Relaxed structures: Fm-3m TiN(100) on I4/mmm CaO2(001)

5 cells of TiN(100) on 4 of CaO2(001), with [031] along [100]; the film is strained by −2.2% and −2.2% in the plane and +0.9% along its normal. The learned potential PET-MAD placed the film on the substrate, for up to three pairs of terminations. DFT then relaxed up to 6 Å on each side of the interface, with the rest of the substrate held and the rest of the film rigid, and the same atoms of each slab alone.

The interface (24 Ca, 30 N, 48 O and 30 Ti atoms), relaxed in r2SCAN+rVV10:
132
Lattice="6.5462 0 0 0 6.5462 0 0 0 44.8" pbc="T T F"
O 3.271 3.264 6.66
O 6.544 3.264 6.66
O 3.271 6.537 6.66
O 6.544 6.537 6.66
Ca 1.634 1.629 7.482
Ca 4.907 1.629 7.482
Ca 1.634 4.902 7.482
Ca 4.907 4.902 7.482
O 0 3.267 8.168
O 3.273 3.267 8.168
O 0 6.54 8.168
O 3.273 6.54 8.168
O 1.622 1.641 10.021
O 4.895 1.641 10.021
O 1.622 4.914 10.021
O 4.895 4.914 10.021
Ca 3.264 0.001 10.783
Ca 6.537 0.001 10.783
Ca 3.264 3.274 10.783
Ca 6.537 3.274 10.783
O 1.637 1.637 11.519
O 4.91 1.637 11.519
O 1.637 4.91 11.519
O 4.91 4.91 11.519
O 0 0 13.332
O 3.273 0 13.332
O 0 3.273 13.332
O 3.273 3.273 13.332
Ca 1.637 1.637 14.084
Ca 4.91 1.637 14.084
Ca 1.637 4.91 14.084
Ca 4.91 4.91 14.084
O 0 0 14.836
O 3.273 0 14.836
O 0 3.273 14.836
O 3.273 3.273 14.836
O 1.637 1.637 16.649
O 4.91 1.637 16.649
O 1.637 4.91 16.649
O 4.91 4.91 16.649
Ca 0 0 17.401
Ca 3.273 0 17.401
Ca 0 3.273 17.401
Ca 3.273 3.273 17.401
O 1.637 1.637 18.153
O 4.91 1.637 18.153
O 1.637 4.91 18.153
O 4.91 4.91 18.153
O 0 0 19.966
O 3.273 0 19.966
O 0 3.273 19.966
O 3.273 3.273 19.966
Ca 1.651 1.634 20.53
Ca 4.921 1.646 20.56
Ca 4.915 4.904 20.713
Ca 1.649 4.9 21.028
O 3.323 0.122 21.439
O 6.504 0.081 21.465
O 0.016 3.151 21.453
O 3.347 3.192 21.465
O 1.645 4.939 23.221
O 4.869 4.848 23.272
Ca 3.282 6.443 23.717
Ca 6.506 3.29 23.827
O 1.693 1.545 23.913
O 4.802 1.674 23.927
Ca 0.062 6.452 24.012
Ca 3.113 3.37 24.224
O 4.859 4.968 24.779
O 1.885 0.786 25.216
O 5.52 1.746 25.257
O 1.273 3.77 25.492
Ti 1.112 3.663 27.192
Ti 2.389 1.04 27.419
Ti 5.06 2.286 27.402
N 3.103 2.978 27.409
N 4.372 0.339 27.453
N 0.449 1.675 27.513
N 5.692 4.29 27.47
N 1.763 5.618 27.501
Ti 3.735 4.949 27.579
Ti 6.345 6.244 27.609
N 2.414 1.012 29.523
N 5.034 2.321 29.521
Ti 4.368 0.382 29.601
Ti 0.463 1.699 29.604
Ti 3.062 2.968 29.585
N 1.117 3.637 29.577
Ti 5.713 4.258 29.607
N 3.738 4.941 29.556
Ti 1.768 5.587 29.608
N 6.343 6.252 29.573
N 4.385 0.358 31.735
Ti 2.421 1.022 31.669
N 0.459 1.67 31.738
Ti 5.042 2.322 31.672
N 3.075 2.977 31.727
Ti 1.114 3.627 31.72
N 5.697 4.283 31.738
Ti 3.726 4.936 31.657
N 1.766 5.594 31.741
Ti 6.351 6.249 31.663
N 2.423 1.011 33.827
N 5.042 2.32 33.827
N 1.114 3.629 33.827
N 3.732 4.939 33.827
N 6.351 6.248 33.827
Ti 4.386 0.357 33.861
Ti 0.458 1.666 33.861
Ti 3.077 2.976 33.861
Ti 5.695 4.285 33.861
Ti 1.767 5.594 33.861
N 4.384 0.355 35.973
Ti 2.419 1.009 35.951
N 0.457 1.664 35.973
Ti 5.037 2.318 35.951
N 3.075 2.973 35.973
Ti 1.109 3.628 35.951
N 5.694 4.282 35.973
Ti 3.728 4.937 35.951
N 1.766 5.592 35.973
Ti 6.346 6.246 35.951
Ti 4.385 0.354 37.975
Ti 0.457 1.664 37.975
Ti 3.076 2.973 37.975
Ti 5.694 4.282 37.975
Ti 1.766 5.591 37.975
N 2.422 1.011 38.184
N 5.04 2.32 38.184
N 1.113 3.63 38.184
N 3.731 4.939 38.184
N 6.35 6.248 38.184

The strained slab of Fm-3m TiN(100) alone (30 N and 30 Ti atoms), relaxed in r2SCAN+rVV10:
60
Lattice="6.5462 0 0 0 6.5462 0 0 0 24" pbc="T T F"
N 4.405 0.286 6.611
N 0.477 1.596 6.611
N 3.096 2.905 6.611
N 5.714 4.214 6.611
N 1.787 5.523 6.611
Ti 2.441 0.941 6.806
Ti 5.06 2.25 6.806
Ti 1.132 3.559 6.806
Ti 3.751 4.869 6.806
Ti 6.369 6.178 6.806
Ti 4.405 0.287 8.835
N 2.441 0.941 8.789
Ti 0.478 1.596 8.835
N 5.06 2.251 8.789
Ti 3.096 2.905 8.835
N 1.132 3.56 8.789
Ti 5.715 4.215 8.835
N 3.751 4.869 8.789
Ti 1.787 5.524 8.835
N 6.369 6.178 8.789
Ti 2.442 0.942 10.884
Ti 5.06 2.251 10.884
Ti 1.133 3.56 10.884
Ti 3.751 4.869 10.884
Ti 6.37 6.178 10.884
N 4.406 0.287 10.964
N 0.478 1.596 10.964
N 3.096 2.905 10.964
N 5.715 4.215 10.964
N 1.787 5.524 10.964
Ti 4.405 0.288 13.085
N 2.443 0.941 13.052
Ti 0.478 1.597 13.085
N 5.061 2.251 13.052
Ti 3.096 2.906 13.085
N 1.133 3.56 13.052
Ti 5.715 4.215 13.085
N 3.752 4.869 13.052
Ti 1.787 5.525 13.085
N 6.37 6.178 13.052
N 4.404 0.285 15.197
Ti 2.438 0.94 15.175
N 0.476 1.595 15.197
Ti 5.057 2.249 15.175
N 3.095 2.904 15.197
Ti 1.129 3.558 15.175
N 5.713 4.213 15.197
Ti 3.748 4.867 15.175
N 1.785 5.522 15.197
Ti 6.366 6.177 15.175
Ti 4.404 0.285 17.2
Ti 0.477 1.594 17.2
Ti 3.095 2.903 17.2
Ti 5.714 4.213 17.2
Ti 1.786 5.522 17.2
N 2.442 0.942 17.408
N 5.06 2.251 17.408
N 1.132 3.56 17.408
N 3.751 4.869 17.408
N 6.369 6.178 17.408
